Relaxed structures from a DFT study of these cases:
- In on Si's site with added H near the interface of SiO2 on Si(001)
- In on Si's site near the interface of SiO2 on Si(001)

They can include metastable forms and reference structures, such as a clean host or a free molecule. Learned potentials proposed many of the starting structures, and made any amorphous part.

A periodic cell (H7InO86Si165, charge +2), relaxed in r2SCAN:
259
Lattice="12.1738 0 0 0 12.1738 0 -0.3008 0.1299 29.8115" pbc="T T T"
O 0.978 8.325 0.008
O 5.977 6.068 0.103
Si 9.38 11.248 0.099
O 3.817 1.395 0.221
Si 2.474 8.95 0.387
Si 2.265 0.936 0.519
O 10.427 10.074 0.47
Si 4.487 5.554 0.621
Si 11.737 7.671 0.617
Si 7.129 10.572 0.608
Si 5.3 1.929 0.681
Si 11.909 3.914 0.712
Si 7.469 6.621 0.653
Si 9.559 3.281 0.877
O 9.908 0.287 1.022
Si 2.331 10.988 1.683
Si 3.53 7.344 1.829
Si 6.125 0.079 1.912
Si 1.114 2.445 1.943
Si 7.21 8.594 1.918
Si 10.913 9.43 1.916
Si 8.421 4.968 2.022
Si 12.114 5.865 1.987
Si 4.827 3.741 2.07
Si 9.671 1.391 2.206
Si 4.184 11.565 3.131
Si 5.338 8.015 3.231
Si 0.524 10.414 3.151
Si 2.925 3.14 3.304
Si 1.776 6.643 3.252
Si 9.045 9.088 3.316
Si 7.811 0.687 3.421
Si 11.587 1.786 3.44
Si 6.653 4.289 3.398
Si 10.253 5.553 3.376
Si 1.137 8.554 4.544
Si 3.558 1.222 4.557
Si 5.998 6.18 4.638
Si 4.759 9.811 4.621
Si 10.884 3.679 4.689
Si 2.368 4.915 4.722
Si 8.45 10.96 4.658
Si -0.041 12.112 4.713
Si 7.215 2.482 4.776
Si 9.659 7.344 4.752
Si 1.787 0.61 6.008
Si 5.342 1.849 6.009
Si 0.526 4.306 6.041
Si 4.21 5.528 6.032
Si 7.809 6.737 6.049
Si 11.528 7.974 6.01
Si 2.941 9.162 5.968
Si 6.597 10.38 5.996
Si 10.264 11.556 6.031
Si 9.076 3.068 6.065
Si 6 0.041 7.365
Si 9.67 1.222 7.387
Si 1.148 2.453 7.362
Si 4.781 3.678 7.383
Si 8.441 4.9 7.396
Si -0.07 6.138 7.383
Si 3.576 7.355 7.372
Si 7.204 8.57 7.389
Si 10.887 9.762 7.408
Si 2.369 10.973 7.376
Si 7.826 0.649 8.734
Si 11.496 1.841 8.723
Si 2.961 3.079 8.739
Si 6.626 4.262 8.743
Si 10.278 5.519 8.74
Si 1.76 6.721 8.737
Si 9.032 9.163 8.747
Si 0.535 10.403 8.75
Si 4.183 11.604 8.727
Si 5.396 7.941 8.76
Si -0.064 0.056 10.121
Si 3.563 1.254 10.099
Si 7.24 2.464 10.128
Si 10.888 3.666 10.075
Si 2.368 4.897 10.11
Si 6.021 6.086 10.103
Si 9.618 7.32 10.094
Si 1.132 8.55 10.066
Si 4.813 9.802 10.079
Si 8.445 11.009 10.095
Si 11.454 7.95 11.409
Si 2.961 9.184 11.39
Si 1.75 0.669 11.499
Si 5.391 1.855 11.454
Si 9.081 3.111 11.482
Si 0.549 4.239 11.45
Si 4.211 5.481 11.488
Si 7.829 6.683 11.518
Si 6.617 10.407 11.462
Si 10.258 11.645 11.456
Si 12.007 6.077 12.679
Si 3.72 7.434 12.705
Si 10.822 9.773 12.746
Si 6 0.056 12.829
Si 9.692 1.307 12.845
Si 7.223 8.566 12.788
Si 2.346 10.961 12.778
Si 1.188 2.48 12.931
Si 4.806 3.64 12.87
Si 8.451 4.871 12.938
In 1.914 6.356 14.125
Si 9.005 9.225 14.141
Si 0.465 10.366 14.076
Si 4.162 11.509 14.138
Si 7.822 0.77 14.16
Si 10.369 5.536 14.237
Si 5.427 7.98 14.198
Si 11.501 1.9 14.262
Si 3.086 2.943 14.335
Si 6.592 4.215 14.297
H 0.791 7.389 15.375
Si 8.35 11.093 15.432
Si 5.993 6.145 15.5
Si 9.745 7.455 15.474
Si -0.115 12.136 15.485
Si 3.626 1.041 15.63
Si 4.783 9.763 15.573
Si 10.965 3.731 15.673
Si 7.162 2.394 15.774
Si 0.873 8.836 15.8
Si 2.661 4.676 15.854
Si 7.959 6.602 16.675
Si 1.801 0.117 16.843
Si 6.443 10.935 16.811
Si 10.196 11.514 16.789
Si 8.918 3.561 16.916
Si 2.855 9.377 16.902
Si 5.547 1.052 17.037
Si 0.701 4.33 17.046
O 8.327 5.079 17.128
Si 11.089 8.611 17.092
Si 4.459 5.512 17.157
O 2.403 10.865 17.408
O 10.472 10.052 17.503
O 0.396 5.838 17.603
H 9.943 0.352 17.847
H 5.12 4.399 17.901
O 7.837 7.625 17.931
O 1.251 0.838 18.188
O 3.08 8.377 18.179
O 6.918 10.169 18.189
O 9.243 3.104 18.448
O 0.946 3.413 18.374
O 11.272 7.864 18.515
Si 4.18 7.292 18.717
Si 11.715 6.354 18.885
Si 7.047 8.691 18.853
O 10.401 5.441 19.007
O 5.544 8.118 19.005
Si 1.569 2.116 19.118
Si 4.595 1.365 19.239
O 3.188 2.22 19.245
Si 9.694 4.131 19.636
O 4.311 12.036 19.814
O 5.617 2.154 20.212
O 0.458 6.336 20.19
O 3.729 6.718 20.18
O 7.862 8.816 20.23
O 0.807 1.919 20.527
O 10.788 3.39 20.522
O 8.418 4.634 20.456
H 2.138 10.994 20.606
O 6.08 5.72 20.814
O 8.003 1.477 21.069
O 8.713 11.151 21.138
Si 3.466 11.387 21.072
O 10.592 0.857 21.165
Si 11.546 2.171 21.237
H 2.442 7.961 21.159
Si 4.723 6.349 21.437
Si 6.56 2.035 21.528
Si 7.284 4.926 21.547
Si 8.141 9.702 21.561
Si 9.102 0.446 21.663
Si 0.563 6.931 21.691
O 4.231 10.097 21.677
O 1.735 8.033 21.809
O 6.741 3.52 22.144
O 11.336 7.63 22.066
O 3.354 0.348 22.22
O 5.08 7.7 22.23
O 6.739 9.816 22.343
O 4.017 5.236 22.359
O 9.225 9.041 22.534
O 5.871 1.069 22.641
Si 5.249 9.263 22.607
O 0.799 5.651 22.652
O 11.778 2.636 22.765
O 7.792 5.853 22.773
Si 4.348 1.131 23.222
O 3.908 2.679 23.187
O 9.979 4.573 23.211
Si 10.416 8.233 23.237
O 9.005 0.554 23.276
Si 3.884 4.22 23.615
Si 10.999 3.511 23.883
Si 8.97 5.657 23.868
O 9.756 7.04 24.123
Si 1.083 5.295 24.195
O 11.318 9.145 24.232
O 4.981 9.436 24.203
O 2.463 4.489 24.324
O 11.28 0.235 24.465
Si 9.835 0.942 24.599
O 4.258 0.444 24.693
O 5.053 4.498 24.708
O 10.087 2.527 24.779
O -0.091 4.325 24.764
O 1.143 6.666 25.034
O 1.697 12.003 24.959
O 4.816 7.047 25.138
O 8.392 5.112 25.266
Si 5.441 8.505 25.452
O 7.069 8.487 25.596
Si 0.218 12.163 25.599
Si 11.192 9.385 25.838
Si 3.087 12.277 25.758
O 9.042 0.447 25.895
Si 4.956 5.619 25.872
O 9.595 9.437 26.088
O -0.236 10.758 26.307
Si 1.118 7.379 26.478
O 2.265 8.521 26.505
O 0.309 1.327 26.556
Si 8.082 9.258 26.605
O 2.911 1.399 26.73
Si 7.754 5.061 26.738
O 11.867 8.142 26.651
O 3.307 11.01 26.735
O 3.684 5.266 26.788
O 6.289 5.74 26.77
O 7.453 10.736 26.829
O 4.827 8.975 26.882
O 7.463 3.534 27.168
Si 3.331 9.481 27.244
Si 8.27 12.085 27.18
Si 1.554 1.937 27.436
O 1.746 3.556 27.613
O 1.38 6.215 27.6
O 7.255 1.013 27.775
Si 2.47 5.013 27.806
O 8.743 5.843 27.767
O 8.188 8.457 28.008
Si 7.282 2.505 28.386
O 9.332 11.733 28.354
Si 8.748 7.137 28.77
O 3.032 9.384 28.843
O 1.268 1.226 28.875
H -0.151 4.285 29.12
O 5.892 2.623 29.234
H 6.034 10.483 29.184
O 8.555 2.782 29.343
O 3.144 5.153 29.286
O 10.275 7.403 29.323

A periodic cell (H7InO86Si165, charge -2), relaxed in r2SCAN:
259
Lattice="12.1738 0 0 0 12.1738 0 -0.3008 0.1299 29.8115" pbc="T T T"
O 5.979 6.067 0.072
Si 9.364 11.246 0.11
O 3.81 1.392 0.171
Si 2.461 8.946 0.402
Si 2.264 0.924 0.535
O 10.424 10.084 0.461
Si 4.494 5.556 0.636
Si 11.738 7.675 0.617
Si 7.119 10.57 0.622
Si 5.284 1.922 0.683
Si 11.912 3.903 0.717
Si 7.462 6.614 0.667
Si 9.562 3.285 0.87
O 9.896 0.313 0.984
Si 2.325 10.982 1.667
Si 3.525 7.342 1.816
Si 6.114 0.086 1.911
Si 1.127 2.437 1.937
Si 7.204 8.589 1.915
Si 10.918 9.425 1.911
Si 8.423 4.965 2.022
Si 12.116 5.865 1.961
Si 4.828 3.737 2.057
Si 9.668 1.401 2.197
Si 0.519 10.416 3.148
Si 4.173 11.562 3.131
Si 1.767 6.642 3.243
Si 5.331 8.011 3.229
Si 2.927 3.14 3.301
Si 9.044 9.09 3.309
Si 7.814 0.693 3.412
Si 11.588 1.787 3.43
Si 6.651 4.29 3.395
Si 10.262 5.552 3.368
Si 1.133 8.55 4.53
Si 3.553 1.223 4.551
Si 6.001 6.184 4.633
Si 4.757 9.808 4.619
Si 8.444 10.96 4.644
Si 10.895 3.679 4.676
Si 2.376 4.919 4.71
Si 9.662 7.343 4.74
Si -0.04 12.113 4.704
Si 7.217 2.488 4.771
Si 1.788 0.613 6.006
Si 5.344 1.844 6.005
Si 0.537 4.305 6.04
Si 4.211 5.532 6.03
Si 7.812 6.735 6.046
Si 11.531 7.972 6.006
Si 2.939 9.156 5.968
Si 6.599 10.376 5.996
Si 10.266 11.55 6.022
Si 9.081 3.071 6.058
Si 6.005 0.039 7.355
Si 9.672 1.218 7.371
Si 1.157 2.455 7.36
Si 4.787 3.681 7.368
Si 8.451 4.901 7.389
Si -0.061 6.137 7.375
Si 3.579 7.356 7.365
Si 7.208 8.567 7.381
Si 10.889 9.757 7.404
Si 2.37 10.971 7.364
Si 7.834 0.646 8.727
Si 11.496 1.837 8.713
Si 2.965 3.086 8.737
Si 6.628 4.266 8.731
Si 10.284 5.517 8.732
Si 1.762 6.723 8.734
Si 5.403 7.94 8.749
Si 9.04 9.152 8.744
Si 0.544 10.395 8.747
Si 4.19 11.6 8.715
Si -0.057 0.055 10.113
Si 3.57 1.252 10.093
Si 7.245 2.465 10.121
Si 10.893 3.663 10.067
Si 2.372 4.906 10.121
Si 6.023 6.084 10.106
Si 9.633 7.313 10.1
Si 1.138 8.545 10.081
Si 4.814 9.798 10.077
Si 8.453 11.002 10.088
Si 5.394 1.855 11.449
Si 0.539 4.237 11.441
Si 11.466 7.931 11.413
Si 2.984 9.177 11.392
Si 10.272 11.635 11.445
Si 1.76 0.668 11.493
Si 9.078 3.111 11.471
Si 4.212 5.5 11.49
Si 7.833 6.679 11.505
Si 6.632 10.401 11.451
Si 12.011 6.058 12.707
Si 3.727 7.44 12.743
Si 10.845 9.768 12.748
Si 9.699 1.302 12.828
Si 7.257 8.568 12.785
Si 2.361 10.959 12.767
Si 6.012 12.224 12.814
Si 1.186 2.482 12.919
Si 4.797 3.643 12.854
Si 8.439 4.87 12.937
In 1.918 6.369 14.102
Si 9.035 9.223 14.134
Si 0.49 10.362 14.07
Si 4.18 11.506 14.127
Si 7.833 0.762 14.155
Si 10.341 5.525 14.215
Si 5.469 7.991 14.169
Si 11.503 1.887 14.258
Si 3.08 2.941 14.323
Si 6.573 4.214 14.277
H 0.8 7.38 15.411
Si 8.363 11.085 15.428
Si 6.007 6.152 15.489
Si 9.751 7.447 15.483
Si -0.107 12.126 15.48
Si 3.627 1.041 15.617
Si 4.793 9.754 15.565
Si 10.963 3.727 15.652
Si 7.171 2.396 15.757
Si 2.647 4.672 15.842
Si 0.893 8.837 15.797
Si 7.965 6.587 16.655
Si 1.812 0.102 16.827
Si 6.446 10.923 16.789
Si 10.207 11.5 16.778
Si 8.924 3.558 16.889
Si 2.868 9.382 16.884
Si 5.558 1.041 17.008
Si 0.7 4.31 17.013
Si 4.45 5.515 17.12
Si 11.105 8.614 17.064
O 8.339 5.072 17.164
O 2.421 10.864 17.431
O 10.48 10.047 17.522
O 0.393 5.811 17.61
H 9.959 0.328 17.849
H 5.127 4.441 17.913
O 7.831 7.594 17.942
O 1.265 0.813 18.195
O 3.091 8.399 18.193
O 6.914 10.155 18.189
O 9.26 3.097 18.439
O 0.928 3.4 18.371
O 11.296 7.87 18.507
Si 4.18 7.288 18.681
Si 7.043 8.674 18.83
Si 11.716 6.358 18.863
O 10.393 5.464 19.042
O 5.545 8.101 19.037
Si 1.566 2.108 19.094
Si 4.6 1.37 19.194
O 3.183 2.216 19.262
Si 9.69 4.132 19.611
O 4.332 12.047 19.82
O 5.609 2.159 20.204
O 0.453 6.332 20.184
O 3.721 6.713 20.163
O 7.86 8.806 20.222
O 0.801 1.916 20.516
O 10.768 3.394 20.532
O 8.41 4.612 20.454
H 2.143 10.998 20.585
O 6.075 5.711 20.814
Si 3.469 11.395 21.048
O 7.992 1.467 21.073
H 2.433 7.934 21.119
O 8.717 11.144 21.141
O 10.588 0.857 21.167
Si 11.544 2.175 21.217
Si 4.713 6.352 21.408
Si 6.545 2.032 21.511
Si 7.279 4.915 21.536
Si 8.134 9.691 21.541
Si 9.099 0.442 21.657
Si 0.559 6.927 21.673
O 4.224 10.104 21.674
O 1.753 8.007 21.799
O 6.735 3.511 22.145
O 11.344 7.648 22.061
O 3.338 0.341 22.216
O 5.077 7.697 22.217
O 4.007 5.24 22.343
O 6.736 9.815 22.332
O 9.213 9.032 22.529
O 5.859 1.067 22.631
O 0.773 5.652 22.649
Si 5.243 9.26 22.589
O 11.779 2.632 22.754
O 7.789 5.842 22.766
Si 4.335 1.127 23.208
O 3.899 2.678 23.175
O 9.973 4.564 23.21
Si 10.411 8.232 23.227
O 9.005 0.546 23.273
Si 3.876 4.223 23.594
Si 10.998 3.503 23.872
Si 8.962 5.648 23.864
O 9.758 7.03 24.107
Si 1.073 5.295 24.188
O 11.304 9.149 24.226
O 4.976 9.434 24.187
O 2.452 4.486 24.299
O 11.287 0.233 24.455
Si 9.837 0.931 24.596
O 4.249 0.443 24.68
O 5.043 4.5 24.689
O 10.087 2.518 24.77
O -0.097 4.319 24.757
O 1.138 6.664 25.026
O 1.694 11.989 24.953
O 4.808 7.047 25.113
O 8.384 5.111 25.262
Si 5.434 8.502 25.438
O 7.062 8.489 25.578
Si 0.217 12.161 25.599
Si 11.18 9.38 25.835
Si 3.084 12.269 25.754
O 9.056 0.429 25.89
Si 4.944 5.621 25.857
O 9.585 9.426 26.077
O -0.246 10.756 26.298
O 0.315 1.327 26.545
Si 1.118 7.374 26.478
O 2.264 8.517 26.488
O 11.865 8.137 26.633
Si 8.069 9.255 26.605
O 2.908 1.39 26.717
Si 7.744 5.068 26.742
O 6.279 5.753 26.743
O 3.311 10.995 26.714
O 3.666 5.268 26.755
O 7.446 10.74 26.795
O 4.82 8.965 26.866
O 7.436 3.543 27.156
Si 8.265 12.083 27.18
Si 3.326 9.471 27.252
Si 1.558 1.927 27.452
O 1.757 3.548 27.593
O 1.376 6.203 27.583
O 7.254 1.028 27.732
Si 2.475 5.007 27.811
O 8.732 5.861 27.75
O 8.166 8.451 27.995
O 9.315 11.715 28.346
Si 7.269 2.509 28.386
Si 8.739 7.142 28.79
O 3.024 9.375 28.833
O 1.265 1.204 28.867
H -0.162 4.265 29.115
O 5.873 2.607 29.209
H 6.049 10.496 29.175
O 8.55 2.795 29.316
O 3.163 5.156 29.263
O 10.274 7.424 29.292
O 0.672 8.453 29.773

A periodic cell (H7InO86Si165, charge -2), relaxed in r2SCAN:
259
Lattice="12.1738 0 0 0 12.1738 0 -0.3008 0.1299 29.8115" pbc="T T T"
O 5.976 6.072 0.07
Si 9.361 11.251 0.112
O 3.806 1.398 0.172
Si 2.458 8.95 0.399
Si 2.26 0.928 0.534
O 10.419 10.085 0.458
Si 4.491 5.56 0.633
Si 11.735 7.678 0.615
Si 7.116 10.576 0.622
Si 5.28 1.928 0.681
Si 11.908 3.907 0.713
Si 7.459 6.619 0.664
Si 9.558 3.289 0.868
O 9.899 0.313 0.988
Si 2.322 10.987 1.665
Si 3.523 7.346 1.813
Si 6.111 0.092 1.91
Si 1.124 2.442 1.936
Si 7.201 8.594 1.913
Si 10.915 9.429 1.908
Si 8.421 4.971 2.019
Si 12.112 5.868 1.959
Si 4.826 3.743 2.055
Si 9.666 1.406 2.196
Si 0.514 10.421 3.144
Si 4.171 11.568 3.128
Si 1.765 6.647 3.24
Si 5.328 8.015 3.226
Si 2.924 3.146 3.299
Si 9.042 9.096 3.307
Si 7.811 0.699 3.411
Si 11.584 1.795 3.43
Si 6.65 4.297 3.391
Si 10.259 5.558 3.366
Si 3.551 1.229 4.549
Si 1.129 8.555 4.526
Si 6 6.19 4.631
Si 4.755 9.812 4.615
Si 8.443 10.967 4.644
Si 10.891 3.687 4.678
Si 2.373 4.925 4.708
Si 9.66 7.349 4.738
Si -0.044 12.118 4.701
Si 7.217 2.497 4.768
Si 1.784 0.618 6.001
Si 5.345 1.853 5.998
Si 0.534 4.311 6.038
Si 4.21 5.537 6.026
Si 7.811 6.739 6.044
Si 11.529 7.977 6.003
Si 2.935 9.162 5.961
Si 6.597 10.379 5.992
Si 10.264 11.558 6.022
Si 9.077 3.079 6.061
Si 6.01 0.049 7.342
Si 9.673 1.227 7.371
Si 1.153 2.458 7.356
Si 4.787 3.688 7.364
Si 8.448 4.909 7.394
Si -0.064 6.143 7.374
Si 3.578 7.363 7.357
Si 7.211 8.571 7.378
Si 10.887 9.763 7.402
Si 2.367 10.977 7.357
Si 7.834 0.65 8.724
Si 11.497 1.846 8.718
Si 2.966 3.085 8.729
Si 6.62 4.276 8.735
Si 10.286 5.522 8.739
Si 1.761 6.733 8.729
Si 5.402 7.945 8.741
Si 9.041 9.156 8.747
Si 0.542 10.401 8.743
Si 4.192 11.617 8.696
Si 4.833 9.82 10.05
Si -0.056 0.06 10.113
Si 3.571 1.257 10.09
Si 7.244 2.468 10.116
Si 10.899 3.673 10.079
Si 2.359 4.904 10.104
Si 6.014 6.098 10.113
Si 9.641 7.319 10.106
Si 1.135 8.552 10.077
Si 8.459 11.01 10.091
Si 2.997 9.219 11.349
Si 5.399 1.852 11.444
Si 0.549 4.242 11.448
Si 11.474 7.941 11.427
Si 6.637 10.408 11.448
Si 1.762 0.669 11.49
Si 9.074 3.106 11.466
Si 4.196 5.463 11.479
Si 7.831 6.679 11.504
Si 10.28 11.635 11.451
Si 3.832 7.467 12.635
Si 12.014 6.058 12.706
Si 9.702 1.304 12.828
Si 7.265 8.573 12.778
Si 10.87 9.779 12.766
Si 2.36 10.964 12.771
Si 6.018 12.228 12.819
Si 1.182 2.48 12.916
Si 4.799 3.631 12.857
Si 8.419 4.856 12.927
H 2.659 7.37 13.569
Si 9.043 9.222 14.132
Si 0.514 10.359 14.102
Si 4.181 11.517 14.129
Si 7.841 0.76 14.16
Si 10.32 5.512 14.193
Si 5.489 8.003 14.182
Si 11.503 1.893 14.259
Si 3.073 2.948 14.31
Si 6.565 4.211 14.281
In 1.363 6.486 14.676
Si 8.378 11.083 15.433
Si 6.004 6.151 15.493
Si 9.755 7.434 15.467
Si -0.089 12.14 15.471
Si 3.624 1.058 15.614
Si 4.782 9.762 15.569
Si 10.966 3.728 15.651
Si 0.966 8.742 15.735
Si 7.175 2.397 15.76
Si 2.648 4.649 15.85
Si 7.971 6.591 16.651
Si 1.817 0.113 16.835
Si 6.452 10.924 16.781
Si 10.243 11.475 16.767
Si 8.928 3.563 16.89
Si 2.841 9.414 16.891
Si 5.559 1.043 17.003
Si 0.712 4.254 17.043
Si 11.183 8.574 16.998
Si 4.437 5.53 17.12
O 8.342 5.077 17.166
O 10.554 10.01 17.458
O 2.473 10.909 17.46
O 0.411 5.763 17.625
H 9.99 0.273 17.867
H 5.12 4.459 17.912
O 7.832 7.601 17.934
O 1.248 0.811 18.202
O 3.086 8.427 18.201
O 6.912 10.159 18.185
O 9.267 3.101 18.438
O 0.918 3.382 18.422
O 11.332 7.848 18.46
Si 4.168 7.308 18.679
Si 7.042 8.678 18.825
Si 11.732 6.346 18.86
O 5.546 8.102 19.033
Si 1.565 2.083 19.124
O 10.403 5.463 19.059
Si 4.61 1.362 19.197
O 3.183 2.189 19.277
Si 9.697 4.128 19.617
O 4.362 12.039 19.83
O 5.615 2.163 20.201
O 0.465 6.341 20.185
O 3.719 6.72 20.158
O 7.857 8.808 20.218
O 0.805 1.886 20.548
O 10.773 3.379 20.534
O 8.415 4.607 20.458
H 2.155 11.005 20.567
O 6.075 5.711 20.809
Si 3.479 11.39 21.044
O 7.995 1.473 21.078
H 2.426 7.957 21.129
O 8.704 11.147 21.144
O 10.585 0.848 21.183
Si 11.543 2.164 21.231
Si 4.71 6.35 21.4
Si 6.546 2.037 21.512
Si 7.279 4.916 21.534
Si 8.128 9.69 21.539
Si 9.092 0.441 21.665
Si 0.559 6.93 21.676
O 4.217 10.091 21.673
O 1.755 8.005 21.82
O 6.732 3.516 22.147
O 11.34 7.65 22.057
O 3.342 0.334 22.214
O 5.075 7.689 22.22
O 4.003 5.236 22.333
O 6.731 9.808 22.333
O 9.21 9.034 22.526
O 5.859 1.071 22.632
Si 5.239 9.253 22.589
O 0.762 5.651 22.651
O 11.774 2.631 22.766
O 7.788 5.846 22.763
Si 4.334 1.127 23.205
O 3.893 2.676 23.171
O 9.971 4.565 23.213
Si 10.408 8.234 23.223
O 8.994 0.545 23.281
Si 3.871 4.223 23.586
Si 10.993 3.505 23.879
Si 8.959 5.652 23.862
O 9.756 7.033 24.106
Si 1.068 5.295 24.187
O 11.301 9.151 24.223
O 4.971 9.433 24.186
O 2.448 4.486 24.293
O 11.279 0.236 24.457
Si 9.829 0.934 24.599
O 4.246 0.447 24.68
O 5.037 4.502 24.682
O 10.079 2.522 24.775
O -0.1 4.321 24.763
O 1.137 6.665 25.025
O 1.688 11.994 24.95
O 4.803 7.048 25.115
O 8.379 5.116 25.26
Si 5.43 8.503 25.438
O 7.058 8.49 25.579
Si 0.212 12.164 25.598
Si 11.177 9.382 25.832
Si 3.08 12.272 25.751
O 9.05 0.434 25.896
Si 4.938 5.62 25.853
O 9.582 9.43 26.075
O -0.249 10.757 26.296
O 0.31 1.328 26.545
Si 1.115 7.376 26.476
O 2.26 8.519 26.488
O 11.861 8.138 26.63
Si 8.066 9.257 26.603
O 2.903 1.392 26.716
Si 7.74 5.069 26.739
O 6.273 5.748 26.742
O 3.306 10.998 26.711
O 3.66 5.264 26.751
O 7.442 10.741 26.797
O 4.816 8.968 26.866
O 7.437 3.543 27.154
Si 3.322 9.474 27.25
Si 8.258 12.085 27.183
Si 1.553 1.929 27.451
O 1.751 3.55 27.594
O 1.372 6.205 27.582
O 7.246 1.029 27.736
Si 2.471 5.008 27.809
O 8.727 5.863 27.75
O 8.165 8.454 27.994
O 9.31 11.721 28.349
Si 7.265 2.512 28.385
Si 8.736 7.144 28.787
O 3.02 9.38 28.831
O 1.262 1.206 28.867
H -0.165 4.27 29.113
O 5.869 2.615 29.208
H 6.048 10.501 29.175
O 8.545 2.795 29.316
O 3.161 5.16 29.261
O 10.271 7.425 29.29
O 0.669 8.457 29.772
